Relaxed structures from a DFT study of these cases:
- methoxo(methyl)bis(methylcyclopentadienyl)hafnium adsorbed on a full inhibitor layer of aniline (bound by aniline → C6H6N* + ½ H2; 2.0 per nm²) on bare W(110)
- the reaction Hf(MeCp)2Me(OMe) → C14H19HfO* + H* (by C-H scission; Hf(MeCp)2Me(OMe) = methoxo(methyl)bis(methylcyclopentadienyl)hafnium) at a full inhibitor layer of aniline (bound by aniline → C6H6N* + ½ H2; 2.0 per nm²) on bare W(110)
- the reaction [C6H5N]H* + Hf(MeCp)2Me(OMe) → [C6H5N]Hf(MeCp)2(OMe)* + CH4 (Hf(MeCp)2Me(OMe) = methoxo(methyl)bis(methylcyclopentadienyl)hafnium) at a full inhibitor layer of aniline (bound by aniline → C6H6N* + ½ H2; 2.0 per nm²) on bare W(110)
- methoxo(methyl)bis(methylcyclopentadienyl)hafnium adsorbed on a full inhibitor layer of aniline (bound by aniline → C6H6N* + ½ H2; 2.0 per nm²), less one molecule per cell, on bare W(110)

They can include metastable forms and reference structures, such as a clean host or a free molecule. Learned potentials proposed many of the starting structures, and made any amorphous part.

A slab (C32H38HfN3OW84), relaxed in r2SCAN+rVV10 with the first 42 atoms held:
159
Lattice="12.9382 0 0 -5.9863 11.47 0 0 0 30" pbc="T T F"
W 3.862 0.273 6
W 11.586 0.819 6
W 6.373 1.365 6
W 1.159 1.912 6
W 8.883 2.458 6
W 3.669 3.004 6
W -1.545 3.55 6
W 6.179 4.096 6
W 0.965 4.643 6
W 8.69 5.189 6
W 3.476 5.735 6
W -1.738 6.281 6
W 5.986 6.827 6
W 0.772 7.374 6
W 8.497 7.92 6
W 3.283 8.466 6
W -1.931 9.012 6
W 5.793 9.558 6
W 0.579 10.104 6
W -4.635 10.651 6
W 3.09 11.197 6
W 0 0 8.235
W 7.724 0.546 8.235
W 2.51 1.092 8.235
W 10.235 1.639 8.235
W 5.021 2.185 8.235
W -0.193 2.731 8.235
W 7.531 3.277 8.235
W 2.317 3.823 8.235
W 10.042 4.37 8.235
W 4.828 4.916 8.235
W -0.386 5.462 8.235
W 7.338 6.008 8.235
W 2.124 6.554 8.235
W -3.09 7.101 8.235
W 4.635 7.647 8.235
W -0.579 8.193 8.235
W 7.145 8.739 8.235
W 1.931 9.285 8.235
W -3.283 9.832 8.235
W 4.441 10.378 8.235
W -0.772 10.924 8.235
W 6.375 1.341 10.443
W 8.873 2.478 10.439
W -1.715 6.273 10.445
W 8.479 7.947 10.449
W 3.852 0.26 10.498
W 11.59 0.833 10.478
W 1.174 1.906 10.506
W 3.689 3.008 10.506
W -1.562 3.545 10.478
W 6.181 4.083 10.465
W 0.943 4.629 10.45
W 8.692 5.216 10.456
W 3.478 5.723 10.479
W 5.963 6.816 10.486
W 0.78 7.388 10.462
W 3.295 8.485 10.477
W -1.955 8.995 10.485
W 5.794 9.581 10.493
W 0.573 10.083 10.474
W -4.636 10.664 10.481
W 3.098 11.202 10.479
W 7.509 3.28 12.531
W 7.679 0.544 12.571
W -0.428 5.448 12.629
W 7.372 5.968 12.648
W 2.146 6.585 12.571
W -3.098 7.006 12.614
W 7.159 8.718 12.597
W -0.737 10.872 12.598
W 2.562 1.049 12.713
W 10.16 1.654 12.702
W 5.034 2.139 12.683
W 2.237 3.922 12.711
W 10.08 4.374 12.703
W 4.686 7.636 12.654
W -0.517 8.151 12.671
W 1.975 9.282 12.704
W 4.49 10.378 12.675
W 0.028 0.023 12.758
W -0.185 2.751 12.751
W 4.96 4.892 12.824
W -3.273 9.86 12.81
N 3.766 1.854 14.402
N -0.555 6.859 14.399
N 9.974 3.098 14.452
C 8.651 7.123 14.527
C 3.78 3.268 14.634
C 2.609 5.438 14.564
C 3.992 6.057 14.576
C -1.843 7.431 14.609
C -4.423 8.607 14.596
C 10.962 2.13 14.733
C -2.972 6.539 14.749
C 5.495 11.159 14.735
C 10.478 0.759 14.803
C 2.519 3.975 14.819
H 4.044 7.13 14.848
H 2.352 10.312 14.835
C 0.347 1.404 14.889
C -0.581 2.52 14.906
H 9.099 2.897 14.927
H 7.802 6.52 14.894
C -1.976 8.858 14.906
C 12.873 0.031 14.964
C 5.032 3.88 15.006
H 7.541 8.948 14.978
C -3.286 9.421 15.017
C 5.112 5.283 15.081
H 1.843 5.991 15.119
H 0.131 7.089 15.113
H 1.131 9.013 15.097
H 5.198 10.176 15.116
H 4.145 1.307 15.171
H 1.359 1.602 15.223
H -2.835 5.56 15.196
H 5.855 3.254 15.334
H 9.581 0.561 15.38
H 7.578 1.264 15.407
H -1.151 9.348 15.409
H -0.361 3.388 15.521
H 5.965 5.775 15.527
H 2.849 8.734 15.539
C 2.047 9.473 15.494
H -5.398 10.805 15.468
H -0.499 11.147 15.498
H 1.822 3.611 15.57
H -3.43 10.306 15.625
C 7.071 0.98 16.324
C 5.93 0.137 16.372
H 1.505 7.183 16.974
H 9.307 2.281 17.31
H 4.308 7.867 17.296
H 11.225 0.672 17.562
C 7.381 1.399 17.631
Hf 1.783 10.333 17.57
C 5.531 0.019 17.715
O 3.6 10.915 17.748
C 1.49 7.822 17.845
H 5.593 10.419 17.756
C 8.478 2.332 18.019
H 8.115 3.364 18.035
H -0.665 8.345 18.05
H -1.287 10.911 18.087
C 4.918 11.225 18.07
C 4.034 7.739 18.346
C 0.348 8.431 18.415
C 6.453 0.767 18.502
H 4.166 6.68 18.585
C 2.629 8.172 18.608
H 4.739 8.311 18.949
H 8.871 2.103 19.011
H 5.03 11.367 19.152
C 0.777 9.168 19.543
H 6.418 0.893 19.575
C 2.179 9.011 19.658
H 0.148 9.75 20.2
H 2.813 9.469 20.405

A slab (C32H38HfN3OW84), relaxed in r2SCAN+rVV10 with the first 42 atoms held:
159
Lattice="12.9382 0 0 -5.9863 11.47 0 0 0 30" pbc="T T F"
W 3.862 0.273 6
W 11.586 0.819 6
W 6.373 1.365 6
W 1.159 1.912 6
W 8.883 2.458 6
W 3.669 3.004 6
W -1.545 3.55 6
W 6.179 4.096 6
W 0.965 4.643 6
W 8.69 5.189 6
W 3.476 5.735 6
W -1.738 6.281 6
W 5.986 6.827 6
W 0.772 7.374 6
W 8.497 7.92 6
W 3.283 8.466 6
W -1.931 9.012 6
W 5.793 9.558 6
W 0.579 10.104 6
W -4.635 10.651 6
W 3.09 11.197 6
W 0 0 8.235
W 7.724 0.546 8.235
W 2.51 1.092 8.235
W 10.235 1.639 8.235
W 5.021 2.185 8.235
W -0.193 2.731 8.235
W 7.531 3.277 8.235
W 2.317 3.823 8.235
W 10.042 4.37 8.235
W 4.828 4.916 8.235
W -0.386 5.462 8.235
W 7.338 6.008 8.235
W 2.124 6.554 8.235
W -3.09 7.101 8.235
W 4.635 7.647 8.235
W -0.579 8.193 8.235
W 7.145 8.739 8.235
W 1.931 9.285 8.235
W -3.283 9.832 8.235
W 4.441 10.378 8.235
W -0.772 10.924 8.235
W 6.375 1.34 10.449
W 8.871 2.477 10.439
W -1.715 6.274 10.447
W 3.853 0.26 10.5
W 11.59 0.832 10.477
W 1.174 1.907 10.504
W 3.689 3.007 10.508
W -1.562 3.546 10.475
W 6.181 4.081 10.466
W 0.943 4.629 10.451
W 8.692 5.216 10.456
W 3.478 5.723 10.479
W 5.964 6.816 10.486
W 0.779 7.384 10.457
W 8.48 7.947 10.451
W 3.295 8.486 10.475
W -1.953 8.994 10.484
W 5.794 9.58 10.495
W 0.575 10.085 10.475
W -4.637 10.664 10.478
W 3.099 11.205 10.476
W 7.509 3.276 12.53
W 7.686 0.536 12.593
W -0.429 5.449 12.631
W 2.145 6.582 12.573
W -3.098 7.004 12.62
W 7.156 8.719 12.598
W -0.728 10.87 12.605
W 2.559 1.047 12.71
W 10.16 1.657 12.691
W 5.033 2.136 12.694
W -0.185 2.752 12.748
W 2.234 3.92 12.71
W 10.082 4.375 12.697
W 7.371 5.969 12.651
W 4.682 7.639 12.656
W -0.506 8.15 12.669
W 1.983 9.283 12.669
W 4.478 10.379 12.683
W 0.025 0.023 12.755
W 4.959 4.892 12.817
W -3.273 9.862 12.799
N 3.75 1.836 14.411
N 9.967 3.103 14.442
N -0.549 6.873 14.4
C 8.663 7.145 14.543
C 3.762 3.25 14.644
C 2.605 5.43 14.568
C 3.986 6.048 14.574
C -1.829 7.46 14.611
C -4.413 8.629 14.592
C 10.944 2.13 14.729
C 5.475 11.161 14.73
C 10.456 0.76 14.795
C 2.508 3.967 14.822
C -2.958 6.575 14.767
H 4.035 7.12 14.85
C 0.33 1.402 14.889
C -0.598 2.517 14.902
H 9.09 2.901 14.911
H 7.817 6.547 14.921
C -1.961 8.9 14.861
C 12.854 0.03 14.96
C 5.019 3.864 14.989
H 7.551 8.97 14.973
C -3.276 9.453 14.997
C 5.109 5.268 15.065
H 1.838 5.987 15.119
H 0.148 7.117 15.099
H 5.177 10.177 15.107
H 2.141 10.27 15.122
H 4.123 1.28 15.176
H 1.34 1.599 15.229
H -2.814 5.594 15.206
H 5.845 3.238 15.302
H -1.125 9.425 15.311
H 9.548 0.562 15.354
H -0.379 3.386 15.516
H 5.971 5.75 15.504
H 1.314 8.76 15.54
H -5.421 10.805 15.473
H 1.799 3.605 15.562
H -3.417 10.336 15.608
H 3.082 8.856 15.652
H 0.06 11.323 15.728
H 7.54 1.963 15.821
C 2.154 9.41 15.814
C 0.119 11.381 16.81
C 7.581 2.036 16.914
H 4.905 7.328 17.048
H 8.629 2.027 17.222
H 7.149 2.997 17.207
H 5.183 9.064 17.199
H 11.389 0.599 17.296
H 2.278 7.022 17.322
C 6.825 0.9 17.517
H -1.076 9.626 17.518
C -0.462 10.485 17.748
C 4.955 8.152 17.76
Hf 2.046 10.154 17.948
O 3.586 11.308 17.854
C 10.83 0.327 18.198
C 2.436 7.664 18.178
H 5.794 7.965 18.433
C 3.672 8.268 18.521
H 10.739 1.221 18.826
H 5.429 11.049 18.75
C 6.711 0.596 18.899
C -0.098 10.921 19.037
H 0.43 7.73 19.144
C 1.465 8.037 19.133
H 7.161 1.159 19.705
C 3.454 9.013 19.703
H -0.387 10.457 19.968
C 2.097 8.885 20.079
H 4.195 9.61 20.215
H 1.637 9.331 20.947

A slab (C32H38HfN3OW84), relaxed in r2SCAN+rVV10 with the first 42 atoms held:
159
Lattice="12.9382 0 0 -5.9863 11.47 0 0 0 30" pbc="T T F"
W 3.862 0.273 6
W 11.586 0.819 6
W 6.373 1.365 6
W 1.159 1.912 6
W 8.883 2.458 6
W 3.669 3.004 6
W -1.545 3.55 6
W 6.179 4.096 6
W 0.965 4.643 6
W 8.69 5.189 6
W 3.476 5.735 6
W -1.738 6.281 6
W 5.986 6.827 6
W 0.772 7.374 6
W 8.497 7.92 6
W 3.283 8.466 6
W -1.931 9.012 6
W 5.793 9.558 6
W 0.579 10.104 6
W -4.635 10.651 6
W 3.09 11.197 6
W 0 0 8.235
W 7.724 0.546 8.235
W 2.51 1.092 8.235
W 10.235 1.639 8.235
W 5.021 2.185 8.235
W -0.193 2.731 8.235
W 7.531 3.277 8.235
W 2.317 3.823 8.235
W 10.042 4.37 8.235
W 4.828 4.916 8.235
W -0.386 5.462 8.235
W 7.338 6.008 8.235
W 2.124 6.554 8.235
W -3.09 7.101 8.235
W 4.635 7.647 8.235
W -0.579 8.193 8.235
W 7.145 8.739 8.235
W 1.931 9.285 8.235
W -3.283 9.832 8.235
W 4.441 10.378 8.235
W -0.772 10.924 8.235
W 3.461 5.744 10.447
W 3.854 0.264 10.484
W 11.588 0.833 10.478
W 6.383 1.352 10.461
W 1.162 1.889 10.474
W 8.864 2.484 10.456
W 3.664 3.01 10.474
W -1.561 3.547 10.482
W 6.171 4.082 10.467
W 0.953 4.614 10.477
W 8.677 5.192 10.493
W -1.715 6.27 10.47
W 5.975 6.822 10.473
W 0.782 7.356 10.463
W 8.486 7.93 10.464
W 3.301 8.493 10.459
W -1.948 8.978 10.471
W 5.804 9.591 10.498
W 0.57 10.08 10.465
W -4.629 10.656 10.47
W 3.094 11.22 10.487
W 7.723 0.495 12.603
W 2.324 3.85 12.617
W 2.169 6.588 12.572
W 4.647 7.695 12.608
W 7.147 8.723 12.613
W 1.994 9.297 12.621
W -0.71 10.812 12.601
W 0.026 0.023 12.75
W 2.543 1.049 12.675
W 10.186 1.656 12.697
W 5.026 2.113 12.667
W -0.158 2.744 12.73
W 7.444 3.259 12.707
W 10.092 4.38 12.686
W 4.787 4.981 12.691
W -0.373 5.445 12.697
W 7.309 6.001 12.666
W -3.133 6.986 12.689
W -0.521 8.158 12.683
W -3.296 9.834 12.717
W 4.482 10.404 12.735
N 3.873 1.338 14.432
N 10.021 3.129 14.436
N -0.454 6.873 14.409
C 4.001 3.766 14.596
C -1.693 7.523 14.639
C -4.239 8.741 14.61
C 11.008 2.17 14.719
C 6.224 4.82 14.665
C 8.801 7.272 14.739
C 10.53 0.799 14.822
C 4.644 2.466 14.775
C -1.756 8.985 14.812
C 5.558 11.207 14.76
H 4.253 0.494 14.856
C 6.082 2.37 14.864
C -0.542 2.574 14.91
H 9.148 2.923 14.906
C 6.937 3.546 14.891
H 2.932 3.802 14.894
C 4.791 4.946 14.862
C -2.842 6.687 14.877
C -3.082 9.585 14.91
C -0.003 0.104 14.978
C 0.386 1.476 14.954
H 6.759 5.7 15.013
H 0.302 7.131 15.036
H 7.738 9.123 14.978
H 6.495 1.42 15.195
H 5.289 10.237 15.179
H 1.397 1.689 15.282
H -2.692 5.707 15.312
H 7.983 6.788 15.253
H -0.941 9.468 15.347
H 9.619 0.608 15.384
H 4.359 5.781 15.386
H 2.906 7.201 15.369
H -0.336 3.463 15.498
H -3.206 10.46 15.54
H -5.322 10.882 15.471
H 7.702 3.581 15.671
H 5.284 7.934 15.862
H 1.668 6.131 16.074
C 2.249 7.048 16.236
H 1.564 7.907 16.251
H 3.441 9.709 16.648
C 5.095 8.232 16.889
H 6.739 5.986 17.299
C 4.118 9.179 17.304
H 3.925 3.282 17.475
H 1.389 4.208 17.458
H 5.617 3.77 17.639
H 7.844 7.269 17.811
O 4.236 5.259 17.932
C 4.609 3.926 18.041
C 6.897 6.771 18.04
H 0.152 6.938 18.014
C 5.772 7.752 18.027
Hf 3.35 6.942 18.21
C 1.137 4.217 18.523
H 0.073 3.982 18.602
C 4.178 9.272 18.704
C 0.886 6.787 18.791
H 1.697 3.414 19.002
H 6.997 6.293 19.016
H 4.6 3.598 19.088
C 1.444 5.537 19.155
C 5.17 8.358 19.16
H 3.563 9.901 19.329
C 1.448 7.793 19.608
H 1.212 8.846 19.569
C 2.359 5.783 20.207
H 5.47 8.201 20.186
C 2.37 7.171 20.485
H 2.971 5.035 20.69
H 2.964 7.664 21.24

A slab (C32H38HfN3OW84), relaxed in r2SCAN+rVV10 with the first 42 atoms held:
159
Lattice="12.9382 0 0 -5.9863 11.47 0 0 0 30" pbc="T T F"
W 3.862 0.273 6
W 11.586 0.819 6
W 6.373 1.365 6
W 1.159 1.912 6
W 8.883 2.458 6
W 3.669 3.004 6
W -1.545 3.55 6
W 6.179 4.096 6
W 0.965 4.643 6
W 8.69 5.189 6
W 3.476 5.735 6
W -1.738 6.281 6
W 5.986 6.827 6
W 0.772 7.374 6
W 8.497 7.92 6
W 3.283 8.466 6
W -1.931 9.012 6
W 5.793 9.558 6
W 0.579 10.104 6
W -4.635 10.651 6
W 3.09 11.197 6
W 0 0 8.235
W 7.724 0.546 8.235
W 2.51 1.092 8.235
W 10.235 1.639 8.235
W 5.021 2.185 8.235
W -0.193 2.731 8.235
W 7.531 3.277 8.235
W 2.317 3.823 8.235
W 10.042 4.37 8.235
W 4.828 4.916 8.235
W -0.386 5.462 8.235
W 7.338 6.008 8.235
W 2.124 6.554 8.235
W -3.09 7.101 8.235
W 4.635 7.647 8.235
W -0.579 8.193 8.235
W 7.145 8.739 8.235
W 1.931 9.285 8.235
W -3.283 9.832 8.235
W 4.441 10.378 8.235
W -0.772 10.924 8.235
W 3.849 0.262 10.488
W 11.583 0.831 10.474
W 6.388 1.356 10.459
W 1.16 1.887 10.468
W 8.869 2.484 10.454
W 3.671 3.002 10.46
W -1.557 3.562 10.49
W 6.166 4.089 10.472
W 0.955 4.618 10.485
W 8.674 5.191 10.487
W 3.467 5.731 10.458
W -1.725 6.276 10.466
W 5.971 6.816 10.478
W 0.774 7.349 10.478
W 8.485 7.934 10.47
W 3.295 8.479 10.46
W -1.95 8.985 10.471
W 5.799 9.588 10.493
W 0.576 10.089 10.452
W -4.632 10.655 10.476
W 3.094 11.221 10.483
W 7.72 0.5 12.599
W 2.276 3.828 12.598
W 2.179 6.585 12.611
W 4.646 7.668 12.612
W -0.487 8.185 12.644
W 7.131 8.718 12.611
W 1.985 9.281 12.611
W -0.724 10.828 12.584
W 2.539 1.07 12.68
W 10.187 1.657 12.703
W 5.024 2.124 12.657
W -0.195 2.697 12.726
W 7.475 3.256 12.693
W 10.105 4.37 12.69
W 4.802 4.947 12.74
W 7.323 6.002 12.668
W -3.122 6.979 12.682
W 4.477 10.388 12.715
W 0.021 0.012 12.753
W -0.385 5.481 12.782
W -3.305 9.829 12.757
C 1.409 5.216 14.3
N 4.004 1.244 14.426
N -0.611 7.102 14.428
N 10.069 3.145 14.453
H 1.836 4.252 14.643
C 6.379 4.709 14.634
C -1.885 7.681 14.622
C -4.436 8.806 14.59
C 11.031 2.165 14.727
C 8.639 7.336 14.7
H 4.368 0.367 14.799
C 10.502 0.814 14.831
C 6.281 2.233 14.763
C 4.833 2.332 14.795
C 4.21 3.627 14.833
H 2.003 6.044 14.771
C -2.005 9.134 14.833
C 5.488 11.188 14.758
C 0.388 1.39 14.897
C -0.501 2.534 14.89
H 9.189 2.932 14.903
C 7.09 3.434 14.865
H 0.454 5.2 14.856
C -2.985 6.803 14.892
H 7.515 9.152 14.924
C 12.876 0.039 14.971
C 4.961 4.825 14.953
H 6.948 5.563 14.985
C -3.322 9.67 14.976
H 6.722 1.289 15.09
H 1.408 1.565 15.228
H 3.202 3.596 15.215
H 7.836 6.861 15.246
H 0.081 7.31 15.17
H 5.178 10.22 15.167
H -2.816 5.83 15.333
H 1.426 9.493 15.347
H -1.163 9.642 15.3
H 9.585 0.653 15.392
H -0.27 3.368 15.547
H 4.56 5.671 15.496
H 3.513 7.826 15.507
H -3.476 10.591 15.523
H -5.42 10.813 15.503
H 7.835 3.463 15.662
C 2.013 9.296 16.243
C 3.156 8.448 16.319
H -1.005 5.222 16.599
H 1.764 3.881 17.016
H -1.675 7.971 17.204
C 1.887 9.941 17.5
O 2.259 5.799 17.56
H 4.992 6.816 17.639
C 3.71 8.533 17.609
H 3.371 4.084 17.741
C -1.15 5.116 17.677
C 2.331 4.427 17.782
H -2.214 4.918 17.835
Hf 1.422 7.532 17.838
H 5.829 8.36 17.825
H 1.135 10.667 17.767
H -0.595 4.24 18.013
C -1.037 7.686 18.028
C 4.922 7.807 18.091
C -0.727 6.348 18.407
C 2.898 9.43 18.363
H 1.915 4.152 18.76
C -0.483 8.557 19.005
H -0.578 9.631 19.021
H 4.914 7.688 19.176
H 3.082 9.735 19.383
C 0.05 6.408 19.58
C 0.232 7.771 19.948
H 0.479 5.556 20.088
H 0.743 8.132 20.827

A slab (C32H38HfN3OW84), relaxed in r2SCAN+rVV10 with the first 42 atoms held:
159
Lattice="12.9382 0 0 -5.9863 11.47 0 0 0 30" pbc="T T F"
W 3.862 0.273 6
W 11.586 0.819 6
W 6.373 1.365 6
W 1.159 1.912 6
W 8.883 2.458 6
W 3.669 3.004 6
W -1.545 3.55 6
W 6.179 4.096 6
W 0.965 4.643 6
W 8.69 5.189 6
W 3.476 5.735 6
W -1.738 6.281 6
W 5.986 6.827 6
W 0.772 7.374 6
W 8.497 7.92 6
W 3.283 8.466 6
W -1.931 9.012 6
W 5.793 9.558 6
W 0.579 10.104 6
W -4.635 10.651 6
W 3.09 11.197 6
W 0 0 8.235
W 7.724 0.546 8.235
W 2.51 1.092 8.235
W 10.235 1.639 8.235
W 5.021 2.185 8.235
W -0.193 2.731 8.235
W 7.531 3.277 8.235
W 2.317 3.823 8.235
W 10.042 4.37 8.235
W 4.828 4.916 8.235
W -0.386 5.462 8.235
W 7.338 6.008 8.235
W 2.124 6.554 8.235
W -3.09 7.101 8.235
W 4.635 7.647 8.235
W -0.579 8.193 8.235
W 7.145 8.739 8.235
W 1.931 9.285 8.235
W -3.283 9.832 8.235
W 4.441 10.378 8.235
W -0.772 10.924 8.235
W 6.379 1.345 10.432
W 8.878 2.478 10.441
W 0.946 4.625 10.442
W 8.692 5.223 10.447
W -1.71 6.276 10.449
W 8.478 7.949 10.443
W 3.852 0.261 10.487
W 11.583 0.822 10.498
W 1.175 1.899 10.492
W 3.691 3.006 10.492
W -1.564 3.544 10.469
W 6.188 4.089 10.453
W 3.475 5.727 10.471
W 5.962 6.823 10.485
W 0.778 7.386 10.468
W 3.299 8.5 10.497
W -1.956 8.99 10.49
W 5.791 9.587 10.504
W 0.563 10.074 10.467
W -4.633 10.664 10.485
W 3.096 11.193 10.506
W 7.523 3.29 12.522
W -0.745 10.921 12.549
W 7.672 0.57 12.564
W -0.415 5.44 12.622
W 7.374 5.977 12.644
W 2.154 6.572 12.562
W -3.099 7.007 12.601
W 4.68 7.624 12.631
W 7.14 8.727 12.595
W 2.569 1.045 12.716
W 10.168 1.652 12.725
W 5.027 2.167 12.672
W -0.169 2.754 12.721
W 2.273 3.898 12.674
W 10.085 4.376 12.695
W 0.032 0.008 12.755
W 4.989 4.895 12.807
W -0.501 8.142 12.778
W 1.956 9.293 12.796
W -3.27 9.853 12.771
W 4.409 10.413 12.853
H 0.598 8.9 14.019
N 3.815 1.784 14.414
N 10.109 3.121 14.433
N -0.564 6.699 14.436
C 2.66 5.354 14.507
C 8.66 7.107 14.501
C 11.169 2.205 14.638
C 3.839 3.191 14.641
C 4.022 6.007 14.562
C -4.361 8.596 14.579
C -2.987 6.465 14.718
C -1.821 7.316 14.67
C 2.94 9.769 14.714
C 10.68 0.832 14.798
C 0.528 1.473 14.815
C 2.579 3.902 14.779
C 5.687 11.226 14.843
C -0.391 2.604 14.875
H 7.785 6.535 14.861
H 4.059 7.068 14.861
C -1.911 8.734 14.95
C 0.118 0.11 14.974
H 9.299 2.921 15.012
C 5.089 3.821 14.975
C 5.156 5.233 15.047
H 1.841 5.872 15.012
H 7.615 8.97 14.964
C -3.196 9.371 14.99
H 3.196 10.8 14.984
H 7.695 1.316 15.125
H 1.552 1.663 15.11
H 0.149 6.959 15.11
H -0.213 10.976 15.115
H 4.244 1.228 15.151
H 10.038 5.478 15.16
H 3.659 9.079 15.187
H 5.929 3.212 15.294
H 5.408 10.296 15.328
H -1.079 9.218 15.441
H -5.181 10.894 15.447
H 9.845 0.76 15.491
H -0.179 3.457 15.513
H 1.871 3.556 15.526
H 6.001 5.727 15.504
H -3.313 10.248 15.617
C 7.267 0.867 16.021
C 0.218 11.392 16.017
H 2.302 7.174 16.052
H 5.087 8.173 16.762
Hf 2.212 10.153 16.935
C 2.18 7.666 16.997
H -0.033 7.958 17.138
H 9.522 2.109 17.241
C -0.1 11.085 17.349
C 7.593 1.166 17.36
O 3.906 10.894 17.47
H 11.546 0.624 17.592
H 4.862 6.654 17.618
C 0.953 8.098 17.559
C 4.689 7.73 17.682
H -0.861 10.394 17.68
C 8.605 2.154 17.832
H 8.209 3.171 17.752
C 3.234 8.017 17.871
C 5.072 11.269 18.125
C 6.776 0.35 18.181
H 5.783 10.435 18.171
H 5.27 8.12 18.517
C 1.251 8.729 18.789
H 8.87 1.981 18.875
C 2.648 8.687 18.973
H 10.845 0.127 19.149
H 6.791 0.343 19.262
H 0.537 9.172 19.466
H 3.193 9.115 19.803

A slab (C32H38HfN3OW84), relaxed in r2SCAN+rVV10 with the first 42 atoms held:
159
Lattice="12.9382 0 0 -5.9863 11.47 0 0 0 30" pbc="T T F"
W 3.862 0.273 6
W 11.586 0.819 6
W 6.373 1.365 6
W 1.159 1.912 6
W 8.883 2.458 6
W 3.669 3.004 6
W -1.545 3.55 6
W 6.179 4.096 6
W 0.965 4.643 6
W 8.69 5.189 6
W 3.476 5.735 6
W -1.738 6.281 6
W 5.986 6.827 6
W 0.772 7.374 6
W 8.497 7.92 6
W 3.283 8.466 6
W -1.931 9.012 6
W 5.793 9.558 6
W 0.579 10.104 6
W -4.635 10.651 6
W 3.09 11.197 6
W 0 0 8.235
W 7.724 0.546 8.235
W 2.51 1.092 8.235
W 10.235 1.639 8.235
W 5.021 2.185 8.235
W -0.193 2.731 8.235
W 7.531 3.277 8.235
W 2.317 3.823 8.235
W 10.042 4.37 8.235
W 4.828 4.916 8.235
W -0.386 5.462 8.235
W 7.338 6.008 8.235
W 2.124 6.554 8.235
W -3.09 7.101 8.235
W 4.635 7.647 8.235
W -0.579 8.193 8.235
W 7.145 8.739 8.235
W 1.931 9.285 8.235
W -3.283 9.832 8.235
W 4.441 10.378 8.235
W -0.772 10.924 8.235
W 6.379 1.348 10.438
W 0.945 4.628 10.442
W -1.717 6.274 10.44
W 8.476 7.949 10.445
W 3.852 0.263 10.49
W 11.588 0.828 10.488
W 1.178 1.902 10.496
W 8.868 2.468 10.453
W 3.692 3.011 10.494
W -1.564 3.546 10.471
W 6.186 4.084 10.457
W 8.689 5.217 10.451
W 3.476 5.727 10.473
W 5.962 6.817 10.483
W 0.776 7.383 10.453
W 3.299 8.49 10.483
W -1.957 8.999 10.482
W 5.793 9.584 10.502
W 0.582 10.095 10.475
W -4.634 10.663 10.487
W 3.103 11.203 10.501
W 7.52 3.264 12.535
W 7.754 0.539 12.649
W -0.423 5.46 12.625
W 7.369 5.977 12.643
W 2.136 6.589 12.57
W -3.099 7.014 12.603
W 4.662 7.64 12.648
W 7.137 8.722 12.597
W -0.743 10.916 12.57
W 2.573 1.049 12.708
W 10.201 1.681 12.733
W 5.038 2.151 12.672
W -0.16 2.766 12.726
W 2.263 3.918 12.686
W 10.086 4.39 12.693
W -0.523 8.141 12.676
W 1.951 9.284 12.73
W 0.028 0.026 12.764
W 4.984 4.897 12.809
W -3.287 9.85 12.803
W 4.461 10.413 12.761
H 0.246 9.516 13.685
N 3.802 1.826 14.4
N -0.588 6.818 14.4
N 10.102 3.177 14.458
C 2.64 5.397 14.531
C 4.014 6.03 14.548
C 8.624 7.119 14.502
H 8.103 0.035 14.616
C 3.821 3.236 14.625
C -1.867 7.396 14.638
C -4.446 8.606 14.595
C 2.374 10.387 14.588
C 11.143 2.253 14.695
C -3.006 6.514 14.731
C 10.645 0.9 14.821
C 0.497 1.49 14.828
C 2.562 3.94 14.787
H 4.059 7.101 14.814
C 5.626 11.274 14.826
C -0.407 2.633 14.883
H 7.771 6.516 14.865
H 3.452 10.345 14.868
C 0.068 0.128 14.973
H 9.266 2.944 14.987
C 5.07 3.86 14.98
C -2.014 8.807 14.96
H 7.521 8.955 14.98
C -3.302 9.391 15.043
H 1.523 1.667 15.125
C 5.142 5.267 15.05
H 1.862 5.918 15.092
H 0.124 7.067 15.078
H 4.177 1.277 15.169
H 10.048 5.533 15.177
H -0.476 11.257 15.228
H 5.9 3.249 15.306
H 5.344 10.339 15.301
H 9.759 0.796 15.431
H -1.167 9.33 15.38
H -0.166 3.494 15.499
H 1.867 3.583 15.543
H 5.989 5.76 15.505
H 2.286 7.763 15.503
H -5.256 10.904 15.466
H 7.264 1.719 15.65
H -3.43 10.293 15.628
H 4.967 8.463 16.114
C 5.865 0.086 16.21
C 6.816 1.12 16.434
C 2.196 7.986 16.555
H -0.024 7.996 16.873
Hf 1.956 10.4 16.943
C 4.729 8.221 17.153
H 5.098 7.207 17.336
C 0.973 8.156 17.256
C 3.264 8.298 17.431
O 3.61 11.251 17.445
C -0.439 10.984 17.456
H -1.127 10.171 17.63
H 10.96 1.296 17.692
H 5.641 11.132 17.738
C 7.083 1.198 17.812
H 8.763 2.522 17.785
H 5.285 8.901 17.799
C 10.761 0.27 18.024
C 6.337 0.169 18.441
C 7.993 2.174 18.475
C 1.286 8.591 18.564
C 2.689 8.687 18.666
H 7.43 3.048 18.814
H 10.685 0.269 19.118
H 8.488 1.739 19.343
H 0.575 8.818 19.344
H 3.242 9.023 19.532
H 0.343 11.432 19.502
